Relaxed point defects in Ge4LiKTeBa2 (P-42m)

Each is one defect in a periodic cell, named by the atoms that it adds and removes. Nearby atoms may have rearranged, and its site needn't be the most stable one. Unless it was free, the lattice is the bulk crystal's, which may come from another functional.

One Te vacancy (Ba16Ge32K8Li8Te7, net moment 1 μB), relaxed in r2SCAN+rVV10:
71
Lattice="-13.8138 0 0 -13.8138 -13.8138 0 6.9069 6.9069 12.46" pbc="T T T"
K -10.36 -10.36 0.266
Ge -19.777 -12.86 0.781
Ge -14.757 -7.861 0.781
Ge -12.86 -5.963 0.781
Ge -6.032 -6.032 0.754
Ge -7.861 -0.943 0.781
Ge -0.875 -0.875 0.754
Ge -12.803 -12.803 1.025
Ge -7.918 -7.918 1.025
Ba -20.605 -10.36 3.115
Te -17.267 -10.36 3.115
Ba -13.929 -10.36 3.115
Ba -17.267 -6.89 3.115
Li -13.826 -6.895 3.051
Ba -10.36 -6.792 3.115
Ba -13.831 -3.453 3.115
Te -10.36 -3.453 3.115
Ba -6.89 -3.453 3.115
Te -3.453 -3.453 3.115
Ba -10.36 -0.115 3.115
Li -6.895 -0.012 3.051
Ba -3.453 -0.017 3.115
Li -6.895 -6.895 3.179
Li -0.012 -0.012 3.179
Ge -12.803 -7.918 5.205
Ge -7.918 1.011 5.205
Ge -19.777 -7.861 5.449
Ge -7.861 -5.963 5.449
Ge -12.86 -0.943 5.449
Ge -0.943 0.954 5.449
Ge -14.688 -6.032 5.476
Ge -6.032 -0.875 5.476
K -10.36 -10.36 5.964
K -10.36 -3.453 6.234
K -3.453 3.453 6.234
K -3.453 -3.453 6.274
Ge -14.534 -8.085 6.979
Ge -12.636 -6.187 6.979
Ge -5.853 -5.853 6.959
Ge -1.054 -1.054 6.959
Ge -8.085 -0.72 6.979
Ge -6.187 1.178 6.979
Ge -7.735 -7.735 7.221
Ge 0.828 0.828 7.221
Ba -17.108 -6.913 9.054
Ba -13.807 -3.613 9.054
Ba -6.913 -3.294 9.054
Ba -3.613 0.007 9.054
Te 3.453 3.453 9.199
Li -13.583 -7.138 9.28
Te -10.36 -3.453 9.345
Li -7.138 0.231 9.28
Te -3.453 3.453 9.345
Li -6.676 -6.676 9.41
Li -0.231 -0.231 9.41
Te -3.453 -3.453 9.491
Ba -10.201 -6.9 9.636
Ba -10.52 -0.007 9.636
Ba -0.007 3.294 9.636
Ba -6.9 3.613 9.636
Ge -14.642 -6.079 11.469
Ge -6.079 -0.828 11.469
Ge -7.627 -5.729 11.711
Ge -13.094 -1.178 11.711
Ge -1.178 0.72 11.711
Ge -7.961 1.054 11.731
Ge 1.054 5.853 11.731
Ge -5.729 6.187 11.711
K 3.453 3.453 12.416
K -10.36 -3.453 12.456
K -3.453 3.453 12.456
